Relaxed surfaces of Ta5In5Ni35CuTe4 (Amm2)

Miller indices refer to the conventional cell with roughly a = 5.3 Å, b = 5.3 Å, c = 48.4 Å. A slab's termination, or an adsorbate's site, needn't be the most stable one. Unless it was free, the lattice is the bulk crystal's, which may come from another functional.

A (001) slab (1 Cu, 5 In, 35 Ni, 5 Ta and 4 Te atoms), relaxed in r2SCAN with the first 28 atoms held:
50
Lattice="5.2309 0 0 0 5.2323 0 0 0 36.6612" pbc="T T F"
Ni 1.308 1.307 12.804
Ni 3.923 1.307 12.804
Ni 1.308 3.925 12.804
Ni 3.923 3.925 12.804
Ni 0 0 14.52
Ni 2.615 2.616 14.504
Ta 2.615 0 14.563
Ta 0 2.616 14.564
Ni 1.295 1.295 16.305
Ni 3.936 1.295 16.305
Ni 1.295 3.938 16.305
Ni 3.936 3.938 16.305
In 2.615 2.616 18.148
Ta 0 0 18.154
Ni 2.615 0 18.152
Ni 0 2.616 18.151
Ni 1.294 1.298 19.992
Ni 3.936 1.298 19.992
Ni 1.294 3.934 19.992
Ni 3.936 3.934 19.992
Ta 2.615 0 21.736
Ta 0 2.616 21.749
Ni 0 0 21.77
Ni 2.615 2.616 21.792
Ni 1.313 1.301 23.492
Ni 3.918 1.301 23.492
Ni 1.313 3.932 23.492
Ni 3.918 3.932 23.492
Te 0 0 7.442
Te 2.615 2.616 7.444
Ni 1.307 1.308 9.085
Ni 3.924 1.308 9.085
Ni 1.307 3.925 9.085
Ni 3.924 3.925 9.085
In 2.615 0 10.915
In 0 2.616 10.916
Ni 0 0 10.957
Ni 2.615 2.616 10.954
Ni 0 0 25.357
In 2.615 0 25.391
In 0 2.616 25.358
Ni 2.615 2.616 25.357
Ni 1.296 1.321 27.203
Ni 3.935 1.321 27.203
Ni 1.296 3.912 27.203
Ni 3.935 3.912 27.203
Cu 2.615 0 28.815
Ni 0 2.616 28.863
Te 0 0 29.108
Te 2.615 2.616 29.108

A (113) slab (3 Cu, 15 In, 105 Ni, 15 Ta and 12 Te atoms), relaxed in r2SCAN with the first 72 atoms held:
150
Lattice="7.3986 0 0 1.8482 24.8928 0 0 0 28.351" pbc="T T F"
Ni 1.869 22.978 11.688
Ni 5.535 22.977 11.692
Cu 3.703 7.309 11.902
Ni 7.403 7.484 11.942
Ni 3.702 15.558 11.89
Ni 7.403 15.558 11.891
Ni 3.702 24.711 12.086
Ni 7.402 24.732 12.091
Ta 1.853 17.273 12.283
Ta 5.552 17.274 12.283
Ni 3.702 1.499 12.462
Ni 7.405 1.495 12.479
Te 3.703 9.947 12.505
Te 7.403 9.927 12.5
Ni 3.702 18.976 12.653
Ni 7.403 18.967 12.689
Ni 1.854 3.292 12.881
Ni 5.553 3.293 12.881
Ni 1.849 11.518 12.865
Ni 5.558 11.518 12.864
Ni 1.853 20.772 13.083
Ni 5.552 20.77 13.082
Ni 3.705 5.128 13.323
Ni 7.402 5.138 13.281
Ni 3.703 13.343 13.281
Ni 7.403 13.347 13.282
Ni 3.705 22.569 13.477
Ni 7.4 22.562 13.509
Te 1.854 6.822 13.688
Te 5.553 6.825 13.689
Ni 1.853 15.146 13.693
Ni 5.553 15.145 13.694
Ta 1.853 24.265 13.882
Ta 5.552 24.278 13.885
Ni 3.703 16.803 14.073
Ni 7.403 16.819 14.076
Ni 1.846 1.085 14.272
Ni 5.563 1.085 14.275
Ni 1.835 18.559 14.474
Ni 5.571 18.559 14.475
In 3.704 2.916 14.692
In 7.404 2.955 14.701
Ni 3.703 11.104 14.672
Ni 7.404 11.107 14.662
In 3.703 20.355 14.885
Ta 7.403 20.361 14.886
Ni 1.876 4.72 15.106
Ni 5.532 4.721 15.104
In 1.854 12.891 15.076
In 5.553 12.89 15.075
Ni 1.837 22.153 15.298
Ni 5.569 22.154 15.294
Cu 7.404 6.484 15.508
Ni 3.704 6.66 15.548
Ni 3.704 14.733 15.497
Ni 7.403 14.733 15.496
Ni 3.703 23.907 15.697
Ni 7.403 23.886 15.692
Ta 1.854 16.449 15.889
Ta 5.553 16.449 15.889
Ni 3.706 0.671 16.085
Ni 7.403 0.675 16.068
Te 3.704 9.102 16.107
Te 7.404 9.123 16.111
Ni 3.705 18.143 16.295
Ni 7.402 18.151 16.26
Ni 1.855 2.469 16.487
Ni 5.554 2.468 16.487
Ni 1.86 10.693 16.47
Ni 5.549 10.693 16.471
Ni 1.854 19.946 16.689
Ni 5.553 19.947 16.689
In 1.894 15.017 7.473
In 5.512 15.016 7.473
Ni 3.703 13.27 7.573
Ni 7.402 13.349 7.593
Ni 7.402 16.381 8.487
Ni 3.703 16.49 8.483
Te 7.402 11.104 8.627
Te 3.703 11.06 8.654
Ta 1.799 18.122 8.77
Ta 5.607 18.121 8.77
Ni 1.859 12.681 9.092
Ni 5.547 12.681 9.093
Ni 3.703 19.734 9.215
Ni 7.402 19.791 9.192
Ni 2.008 21.56 9.536
Ni 5.398 21.565 9.536
Ni 3.703 14.328 9.679
Ni 7.402 14.307 9.722
Ni 3.701 23.404 10.037
Ni 7.404 23.402 10.008
Ni 1.861 16.004 10.097
Ni 5.545 16.004 10.097
Ta 3.731 0.17 10.373
Ta 7.377 0.179 10.379
Ni 3.703 17.696 10.508
Ni 7.402 17.67 10.496
Ni 1.853 1.865 10.86
Ni 5.554 1.893 10.87
In 3.696 3.783 10.903
In 7.411 3.779 10.895
Ni 1.851 19.364 10.904
Ni 5.555 19.365 10.904
Ni 3.703 11.946 10.978
Ni 7.402 11.942 10.982
Ta 3.703 21.176 11.294
In 7.402 21.193 11.301
In 1.858 13.702 11.464
In 5.548 13.703 11.464
Ni 1.849 5.459 11.641
Ni 5.558 5.456 11.643
Ni 3.704 12.561 16.789
Ni 7.403 12.576 16.793
Ni 3.701 4.325 16.865
Ni 7.402 4.304 17.01
Ni 3.703 21.701 17.063
Ni 7.404 21.657 17.064
Ni 1.87 14.35 17.175
Ni 5.538 14.349 17.175
Te 1.863 5.919 17.507
Te 5.541 5.926 17.501
Ta 1.847 23.422 17.485
Ta 5.562 23.413 17.475
Ni 7.403 16.028 17.572
Ni 3.703 16.055 17.585
Ni 1.836 0.222 17.856
Ni 5.575 0.229 17.852
Ni 1.903 17.835 17.959
Ni 5.503 17.831 17.96
In 3.704 2.024 18.199
Ta 3.707 19.568 18.33
In 7.406 2.058 18.378
Ni 5.501 3.773 18.749
In 7.397 19.458 18.692
Ni 1.889 21.263 18.735
Ni 5.515 21.286 18.744
Ni 1.899 3.777 18.782
Ni 3.677 22.997 19.167
Ni 7.435 23.04 19.177
Cu 3.708 5.257 19.303
Ni 5.539 24.641 19.533
Ni 1.876 24.711 19.623
Ni 2.009 1.335 20.039
Ni 5.414 1.305 20.043
Ni 7.371 3.984 20.149
Ni 3.718 3.162 20.41
Ni 7.42 1.726 21.13
Te 5.643 3.283 21.809
Te 1.762 3.363 21.759

A (106) slab (3 Cu, 15 In, 105 Ni, 15 Ta and 12 Te atoms), relaxed in r2SCAN with the first 58 atoms held:
150
Lattice="5.2323 0 0 2.6162 28.8985 0 0 0 27.9716" pbc="T T F"
Ni 1.298 9.859 11.627
Ni 3.934 9.859 11.627
In 2.616 7.593 11.734
Ni 5.232 7.596 11.737
Ni 1.295 5.329 11.842
Ni 3.938 5.329 11.842
Ni 5.232 3.126 11.961
Ta 2.616 3.163 11.984
Ni 1.307 0.975 12.127
Ni 3.925 0.975 12.127
In 2.616 27.575 12.198
Ni 5.232 27.61 12.221
Ni 3.921 25.326 12.305
Ni 6.544 25.326 12.305
Te 2.616 23.247 12.514
Te 2.616 19.511 13.212
Cu 5.232 19.572 13.252
Ni 5.232 15.047 13.44
Ni 3.908 17.335 13.38
Ni 6.556 17.335 13.38
Ni 1.301 12.788 13.543
Ni 3.932 12.788 13.543
In 2.616 15.078 13.461
Ta 5.232 10.605 13.683
Ni 2.616 10.652 13.713
Ni 1.298 8.424 13.845
Ni 3.934 8.424 13.845
Ni 2.616 6.175 13.932
Ta 5.232 6.177 13.934
Ni 1.295 3.922 14.018
Ni 3.938 3.922 14.018
Ni 2.616 1.692 14.148
Ta 5.232 1.742 14.18
Ni 3.923 28.453 14.323
Ni 6.541 28.453 14.323
Ni 2.616 26.193 14.419
In 5.232 26.156 14.395
Ni 3.921 23.91 14.495
Ni 6.544 23.91 14.495
Te 5.232 21.845 14.722
Te 5.232 18.087 15.406
Ni 2.616 18.303 15.546
Ni 2.616 13.628 15.637
Ni 3.908 15.93 15.552
Ni 6.556 15.93 15.552
Ni 1.301 11.373 15.73
Ni 3.932 11.373 15.73
In 5.232 13.691 15.678
Ta 2.616 9.196 15.886
Ni 5.232 9.214 15.898
Ni 1.298 7.018 16.019
Ni 3.934 7.018 16.019
In 2.616 4.752 16.127
Ni 5.232 4.756 16.129
Ni 1.295 2.488 16.235
Ni 3.938 2.488 16.235
Ta 2.616 0.322 16.377
Ni 5.232 0.286 16.353
In 5.232 1.645 7.422
Ni 5.232 6.012 7.664
Ni 1.293 8.113 7.662
Ni 3.939 8.113 7.662
Ni 1.309 3.857 7.777
Ni 3.923 3.857 7.777
Ta 2.616 5.98 7.765
Te 2.616 26.423 7.885
Ni 2.616 1.746 7.993
Ni 3.968 28.471 7.965
Ni 6.496 28.471 7.965
Te 2.616 22.065 8.349
In 2.616 17.801 8.824
Cu 5.232 22.348 8.757
Ni 3.948 20.041 9.013
Ni 6.517 20.041 9.013
Ni 5.232 17.894 9.163
Ni 3.919 15.551 9.291
Ni 6.546 15.551 9.291
Ni 2.616 9.104 9.426
Ni 2.616 13.427 9.367
Ta 5.232 13.404 9.393
Ni 1.356 11.224 9.454
Ni 3.876 11.224 9.454
Ta 5.232 9.021 9.626
Ni 1.294 6.741 9.715
Ni 3.939 6.741 9.715
Ni 2.616 4.51 9.777
Ta 5.232 4.566 9.764
Ni 1.271 2.383 9.935
Ni 3.962 2.383 9.935
Ni 5.232 0.202 10.017
Ni 3.89 26.8 10.025
Ni 6.574 26.8 10.025
In 2.616 0.118 10.068
Te 5.232 24.755 10.247
Ni 2.616 21.274 10.913
Te 5.232 20.927 10.967
Ni 3.877 18.759 11.143
Ni 6.588 18.759 11.143
Ni 2.616 16.489 11.242
In 5.232 16.527 11.31
Ni 3.949 14.184 11.365
Ni 6.516 14.184 11.365
Ta 2.616 12.041 11.466
Ni 5.232 12.022 11.484
Ni 3.907 27.055 16.494
Ni 6.557 27.055 16.494
In 2.616 24.732 16.563
Ni 5.232 24.743 16.622
Ni 3.957 22.495 16.732
Ni 6.508 22.495 16.732
Te 2.616 20.408 16.933
Te 2.616 16.64 17.675
In 2.616 12.288 17.799
Ni 3.987 14.542 17.809
Ni 6.477 14.542 17.809
Ni 1.279 9.979 17.926
Ni 3.953 9.979 17.926
Ni 5.232 12.145 17.858
Ni 2.616 7.837 18.092
Ta 5.232 7.79 18.102
Cu 5.232 16.875 18.098
Ni 1.299 5.616 18.163
Ni 3.934 5.616 18.163
Ta 5.232 3.338 18.268
Ni 2.616 3.37 18.318
Ni 1.311 1.089 18.423
Ni 3.921 1.089 18.423
Ta 2.616 27.821 18.47
Ni 5.232 27.791 18.479
Ni 3.93 25.673 18.582
Ni 6.535 25.673 18.582
Ni 2.616 23.333 18.696
Ni 3.931 21.148 18.825
Ni 6.533 21.148 18.825
In 5.232 23.427 19.058
Te 5.232 19.162 19.461
Ni 2.616 14.731 19.821
Ni 2.616 10.593 19.874
Ni 1.325 12.727 19.917
Ni 3.907 12.727 19.917
Ta 2.616 6.318 20.123
Ni 1.33 8.466 20.096
Ni 3.902 8.466 20.096
Te 5.232 14.846 20.139
Ni 5.232 6.338 20.198
Ni 5.232 2.062 20.342
Ni 1.248 4.213 20.287
Ni 3.984 4.213 20.287
In 5.232 10.635 20.445
In 2.616 1.941 20.554

A (015) slab (3 Cu, 15 In, 105 Ni, 15 Ta and 12 Te atoms), relaxed in r2SCAN with the first 54 atoms held:
150
Lattice="5.2309 0 0 0 27.5675 0 0 0 28.4322" pbc="T T F"
Ni 1.294 0.236 11.771
Ni 3.936 0.236 11.771
Ni 0 2.482 12.057
In 2.615 2.485 12.056
Ni 1.295 4.733 12.345
Ni 3.936 4.733 12.345
Ni 0 6.919 12.637
Te 2.615 18.054 12.579
Ta 2.615 6.881 12.658
Ni 0 17.831 12.7
Ni 1.293 20.195 12.893
Ni 3.938 20.195 12.893
Ni 1.308 9.051 12.974
Ni 3.923 9.051 12.974
In 0 11.335 13.229
Ni 2.615 11.299 13.248
In 2.615 22.418 13.199
Ni 0 22.485 13.163
Ni 1.313 24.723 13.434
Ni 3.918 24.723 13.434
Ni 1.304 13.57 13.514
Ni 3.927 13.57 13.514
Ni 2.615 26.845 13.785
Ta 0 26.882 13.764
Te 0 15.626 13.888
Ni 1.294 1.487 14.091
Ni 3.936 1.487 14.091
Ta 0 3.721 14.361
Ni 2.615 3.722 14.361
Ni 1.295 5.962 14.624
Ni 3.936 5.962 14.624
Ni 2.615 8.175 14.933
Cu 2.615 19.231 14.917
Te 0 19.298 14.881
Ta 0 8.122 14.961
Ni 1.293 21.451 15.224
Ni 3.938 21.451 15.224
Ni 1.308 10.293 15.278
Ni 3.923 10.293 15.278
In 2.615 12.578 15.531
In 0 23.694 15.483
Ni 2.615 23.726 15.466
Ni 0 12.537 15.553
Ni 1.313 25.972 15.75
Ni 3.918 25.972 15.75
Ni 1.304 14.808 15.811
Ni 3.927 14.808 15.811
Ni 0 0.537 16.077
Ta 2.615 0.568 16.061
Te 2.615 16.848 16.201
Ni 1.294 2.718 16.376
Ni 3.936 2.718 16.376
Ni 0 4.965 16.663
In 2.615 4.967 16.662
In 2.615 0.065 7.411
Te 2.615 15.908 7.388
Ni 0 0.173 7.632
Ni 1.251 2.31 7.874
Ni 3.98 2.31 7.874
Ni 0 4.423 8.122
Ta 2.615 4.418 8.204
Ni 0 15.451 8.185
In 0 8.81 8.267
Ni 1.269 17.796 8.342
Ni 3.962 17.796 8.342
Ni 1.318 6.562 8.413
Ni 3.913 6.562 8.413
In 2.615 20.048 8.363
Ni 0 19.952 8.674
Ni 2.615 8.682 8.791
Ni 1.348 10.876 8.925
Ni 3.883 10.876 8.925
Te 0 12.973 8.968
Ni 1.326 22.292 8.976
Ni 3.905 22.292 8.976
Ni 2.615 24.396 9.231
Ta 0 24.42 9.262
Ni 1.308 26.589 9.458
Ni 3.922 26.589 9.458
Ta 0 1.252 9.81
Ni 2.615 1.29 9.76
Ni 1.301 3.515 10.093
Ni 3.93 3.515 10.093
Cu 2.615 16.491 10.056
Ta 0 5.673 10.327
Ni 2.615 5.724 10.347
Te 0 16.818 10.283
Ni 1.339 18.955 10.593
Ni 3.892 18.955 10.593
Ni 1.277 7.835 10.681
Ni 3.954 7.835 10.681
Ni 0 10.005 10.916
In 0 21.19 10.901
Ni 2.615 21.21 10.857
In 2.615 10.097 10.977
Ni 1.254 12.302 11.089
Ni 3.977 12.302 11.089
Ni 1.291 23.505 11.168
Ni 3.94 23.505 11.168
Ta 2.615 25.646 11.422
Te 2.615 14.277 11.529
Ni 0 25.641 11.464
Ni 1.303 7.187 16.912
Ni 3.928 7.187 16.912
Ni 0 9.35 17.259
Ta 2.615 9.359 17.282
Te 2.615 20.613 17.273
Ni 1.287 11.503 17.549
Ni 3.944 11.503 17.549
Ni 0 20.419 17.461
Ni 1.268 22.687 17.588
Ni 3.963 22.687 17.588
In 2.615 24.905 17.732
In 0 13.826 17.812
Ni 0 24.994 17.81
Ni 2.615 13.81 17.863
Ni 1.277 27.172 18.034
Ni 3.954 27.172 18.034
Ni 1.332 16.056 18.157
Ni 3.899 16.056 18.157
Ni 2.615 1.711 18.365
Ta 0 1.762 18.387
Te 0 18.141 18.543
Ni 1.294 3.93 18.607
Ni 3.937 3.93 18.607
Ta 0 6.205 18.867
Ni 2.615 6.277 19.081
Ni 1.354 8.391 19.213
Ni 3.877 8.391 19.213
Ta 0 10.571 19.448
Ni 2.615 10.59 19.479
Ni 1.319 12.708 19.738
Ni 3.912 12.708 19.738
Te 0 21.985 19.76
Ni 1.371 24.065 19.778
Ni 3.86 24.065 19.778
Cu 2.615 21.769 19.869
Ni 2.615 26.301 19.921
Ni 0 15.051 20.049
Ni 1.309 0.853 20.297
Ni 3.922 0.853 20.297
Ni 1.318 17.223 20.349
Ni 3.913 17.223 20.349
In 2.615 14.924 20.387
In 0 26.142 20.41
Ta 2.615 2.983 20.485
Ni 0 3.011 20.592
Ni 1.294 5.115 20.747
Ni 3.937 5.115 20.747
Te 2.615 19.181 21.057

A (115) slab (3 Cu, 15 In, 105 Ni, 15 Ta and 12 Te atoms), relaxed in r2SCAN with the first 56 atoms held:
150
Lattice="7.3986 0 0 -1.8521 25.9691 0 0 0 25.1051" pbc="T T F"
Ni 1.85 22.017 10.741
Ni 5.549 22.019 10.742
Ni 0.004 1.695 10.923
Ni 3.7 1.702 10.907
Ni 0.001 12.224 10.973
Ni 3.701 12.228 10.964
Cu 3.701 7.533 11.159
Ni 0.002 7.701 11.223
Ni 0.001 17.951 11.171
Ni 3.7 17.966 11.177
Ni 0.003 23.744 11.382
Ni 3.698 23.732 11.412
Ni 1.852 3.419 11.571
Ni 5.551 3.42 11.571
In 1.851 13.937 11.62
In 5.55 13.938 11.621
Ni 1.869 19.634 11.813
Ni 5.532 19.635 11.812
Ta 1.85 25.38 12.022
Ta 5.549 25.367 12.018
Te 0.002 10.042 12.115
Te 3.701 10.062 12.123
Ni 0.001 5.191 12.223
Ni 3.703 5.176 12.263
Ni 0.002 15.703 12.294
Ni 3.7 15.704 12.293
In 0.001 21.356 12.469
Ta 3.7 21.362 12.471
Ni 1.844 1.04 12.642
Ni 5.561 1.039 12.645
Ni 1.847 11.567 12.697
Ni 5.556 11.568 12.696
Te 1.852 6.802 12.86
Te 5.551 6.806 12.862
Ta 1.851 17.348 12.92
Ta 5.55 17.348 12.921
Ni 1.867 23.08 13.123
Ni 5.534 23.079 13.127
In 0.003 2.832 13.327
In 3.702 2.796 13.313
Ni 0.002 13.32 13.365
Ni 3.701 13.317 13.363
Ni 3.7 18.982 13.524
Ni 0.002 18.969 13.558
Ni 3.7 24.741 13.759
Ni 0.001 24.761 13.766
Ni 1.874 4.525 13.973
Ni 5.53 4.525 13.971
Ni 1.851 15.045 14.021
Ni 5.552 15.045 14.023
Ni 1.851 20.701 14.198
Ni 5.55 20.7 14.198
Ni 0.002 0.384 14.364
Ni 3.704 0.378 14.38
Ni 0.003 10.91 14.421
Ni 3.701 10.907 14.43
Te 5.447 7.154 7.469
Ni -0.02 2.972 7.672
Ni 3.693 2.978 7.692
Ni 3.701 13.706 7.787
Ni 0.006 13.757 7.785
In 1.867 15.461 7.94
In 5.537 15.484 7.925
Ni 0 19.276 7.949
Ni 3.701 19.261 7.942
Ni -0.003 25.007 8.146
Ni 3.698 25.097 8.146
Ni 5.523 4.678 8.201
Ni 1.834 4.623 8.261
Ta 3.711 0.721 8.643
Te -0.046 11.422 8.587
Te 3.768 11.351 8.609
Ni 1.795 20.892 8.58
Ni 5.604 20.891 8.583
Ta -0.014 0.724 8.653
In 3.699 22.631 8.788
Ni 3.619 6.405 8.874
Ni -0.077 6.454 8.901
Te 1.774 8.017 9.041
Ni 4.147 8.859 8.96
Ni 0.005 16.91 8.975
Ni 3.699 16.933 8.979
Ni 1.844 2.302 9.153
Ni 5.544 2.325 9.156
Cu 6.581 8.872 9.171
Ni 1.864 12.913 9.218
Ni 5.546 13.011 9.216
Ta 0.001 22.638 9.151
Ta 1.845 18.593 9.467
Ta 5.556 18.59 9.467
Ni 1.857 24.339 9.683
Ni 5.541 24.337 9.68
In -0.022 4.119 9.91
In 3.7 4.131 9.934
Ni 0.009 14.68 9.945
Ni 3.695 14.684 9.937
Ni 0.001 20.281 10.14
Ni 3.7 20.326 10.154
Ni 1.852 0.086 10.324
Ni 5.549 0.115 10.341
Ni 1.803 5.895 10.512
Ni 5.553 5.935 10.499
Ni 1.853 16.331 10.58
Ni 5.55 16.324 10.576
Ni 0.001 16.628 14.612
Ni 3.701 16.612 14.612
Cu 0 6.17 14.808
Ni 0.002 22.43 14.803
Ni 3.7 22.41 14.78
Ni 3.7 6.325 14.852
Ni 1.847 2.026 14.982
Ni 5.557 2.016 14.988
In 1.846 12.64 15.022
In 5.557 12.64 15.021
Ni 1.871 18.323 15.199
Ni 5.53 18.323 15.198
Ta 1.846 24.082 15.48
Ta 5.555 24.085 15.477
Ni 3.706 3.678 15.72
Ni 0.001 3.727 15.751
Te 3.703 8.772 15.841
Ni 3.701 14.412 15.793
Ni 0.002 14.45 15.818
Te 0 8.83 15.915
Ta 0.001 20.061 15.874
Ni 3.705 25.748 15.968
Ni -0.003 25.767 15.967
Ni 1.874 10.354 16.134
Ni 5.528 10.358 16.138
In 3.701 20.172 16.111
Ta 1.885 16.027 16.336
Ta 5.517 16.027 16.337
Ni 1.758 21.78 16.443
Ni 5.643 21.781 16.442
Te 1.907 5.248 16.485
Te 5.5 5.25 16.502
Ni 0.003 12.091 16.687
Ni 3.701 12.091 16.683
Ni 0.002 17.633 16.774
Ni 3.701 17.729 16.779
In 0 1.18 17.041
In 3.706 1.16 17.048
Ni 0 23.433 17.01
Ni 3.701 23.425 17.014
Ni 1.858 2.879 17.153
Ni 5.548 2.881 17.159
Ni 1.858 13.762 17.276
Ni 5.544 13.759 17.275
Ni 1.641 19.211 17.462
Ni 5.76 19.209 17.462

A (106) slab (3 Cu, 15 In, 105 Ni, 15 Ta and 12 Te atoms), relaxed in r2SCAN with the first 56 atoms held:
150
Lattice="5.2323 0 0 2.6162 28.8985 0 0 0 27.9697" pbc="T T F"
Ni 3.934 18.38 11.735
Ni 6.53 18.38 11.735
In 2.616 16.114 11.842
Ni 5.232 16.118 11.845
Ni 1.295 13.85 11.951
Ni 3.938 13.85 11.951
Ni 5.232 11.648 12.069
Ta 2.616 11.684 12.092
Ni 1.307 9.496 12.235
Ni 3.925 9.496 12.235
Ni 2.616 7.233 12.329
In 5.232 7.198 12.306
Ni 1.305 4.949 12.413
Ni 3.927 4.949 12.413
Te 5.232 2.87 12.622
Te 2.616 28.032 13.32
Cu 5.232 28.094 13.36
Ni 5.232 23.569 13.548
Ni 3.908 25.857 13.488
Ni 6.556 25.857 13.488
In 2.616 23.6 13.569
Ni 3.932 21.31 13.651
Ni 6.533 21.31 13.651
Ta 5.232 19.127 13.791
Ni 2.616 19.174 13.821
Ni 2.616 14.696 14.04
Ta 5.232 14.699 14.042
Ni 3.934 16.946 13.953
Ni 6.53 16.946 13.953
Ni 1.295 12.444 14.126
Ni 3.938 12.444 14.126
Ni 2.616 10.214 14.256
Ta 5.232 10.264 14.288
Ni 1.307 8.076 14.431
Ni 3.925 8.076 14.431
In 2.616 5.779 14.503
Ni 5.232 5.816 14.527
Ni 1.305 3.533 14.603
Ni 3.927 3.533 14.603
Te 2.616 1.468 14.83
Te 5.232 26.609 15.514
Ni 2.616 22.149 15.745
Ni 3.908 24.452 15.66
Ni 6.556 24.452 15.66
Ni 2.616 26.825 15.654
Ni 3.932 19.895 15.838
Ni 6.533 19.895 15.838
In 5.232 22.213 15.786
Ta 2.616 17.718 15.994
Ni 5.232 17.736 16.006
Ni 3.934 15.54 16.127
Ni 6.53 15.54 16.127
In 2.616 13.274 16.235
Ni 5.232 13.277 16.237
Ni 1.295 11.01 16.343
Ni 3.938 11.01 16.343
In 2.616 18.92 7.404
In 5.232 10.187 7.53
Ni 5.232 18.798 7.62
Ni 3.983 16.651 7.684
Ni 6.482 16.651 7.684
Ta 2.616 14.533 7.845
Ni 5.232 14.532 7.766
Ni 1.316 12.392 7.875
Ni 3.916 12.392 7.875
Te 5.232 6.054 7.992
Ni 1.346 8.107 8.075
Ni 3.886 8.107 8.075
Ni 2.616 10.278 8.098
Te 5.232 1.694 8.456
Cu 2.616 1.976 8.866
In 2.616 26.329 8.932
Ni 3.948 28.569 9.121
Ni 6.517 28.569 9.121
Ni 5.232 26.422 9.271
Ni 3.923 24.081 9.395
Ni 6.541 24.081 9.395
Ni 3.919 19.771 9.536
Ni 6.545 19.771 9.536
Ta 5.232 21.935 9.495
Ni 2.616 21.972 9.478
Ni 2.616 17.496 9.648
Ta 5.232 17.529 9.702
Ni 3.931 15.257 9.805
Ni 6.533 15.257 9.805
Ni 2.616 13.034 9.876
Ta 5.232 13.09 9.865
Ni 1.272 10.907 10.041
Ni 3.96 10.907 10.041
Ni 1.274 6.427 10.133
Ni 3.958 6.427 10.133
Ni 5.232 8.728 10.124
In 2.616 8.643 10.175
Te 2.616 4.382 10.354
Ni 5.232 0.9 11.021
Te 2.616 0.553 11.075
Ni 2.616 25.012 11.349
Ni 3.877 27.283 11.251
Ni 6.588 27.283 11.251
In 5.232 25.051 11.418
Ni 3.948 22.708 11.471
Ni 6.516 22.708 11.471
Ta 2.616 20.564 11.57
Ni 5.232 20.557 11.607
Ta 2.616 8.832 16.509
Ni 5.232 8.842 16.486
Ni 1.287 6.682 16.602
Ni 3.945 6.682 16.602
Ni 2.616 4.369 16.729
In 5.232 4.355 16.672
Ni 1.341 2.12 16.84
Ni 3.891 2.12 16.84
Te 5.232 0.033 17.042
Te 2.616 25.163 17.783
In 2.616 20.813 17.905
Ni 3.988 23.064 17.917
Ni 6.477 23.064 17.917
Ni 3.954 18.504 18.034
Ni 6.51 18.504 18.034
Ni 5.232 20.67 17.965
Ta 5.232 16.315 18.202
Ni 2.616 16.362 18.191
Cu 5.232 25.402 18.211
Ta 5.232 11.848 18.344
Ni 1.291 14.135 18.253
Ni 3.941 14.135 18.253
Ni 1.354 9.639 18.519
Ni 3.879 9.639 18.519
Ni 2.616 11.758 18.54
Ni 2.616 7.431 18.602
Ta 5.232 7.455 18.574
Ni 1.316 5.304 18.688
Ni 3.916 5.304 18.688
Ni 5.232 2.959 18.806
Ni 1.315 0.776 18.933
Ni 3.917 0.776 18.933
In 2.616 3.056 19.166
Te 5.232 27.688 19.571
Ni 2.616 23.277 19.929
Ni 2.616 19.131 19.979
Ni 3.904 21.268 20.022
Ni 6.56 21.268 20.022
Ta 2.616 14.875 20.203
Ni 3.908 17.006 20.192
Ni 6.556 17.006 20.192
Te 5.232 23.383 20.249
Ni 1.293 12.754 20.305
Ni 3.94 12.754 20.305
Ni 5.232 14.863 20.301
In 5.232 19.181 20.552
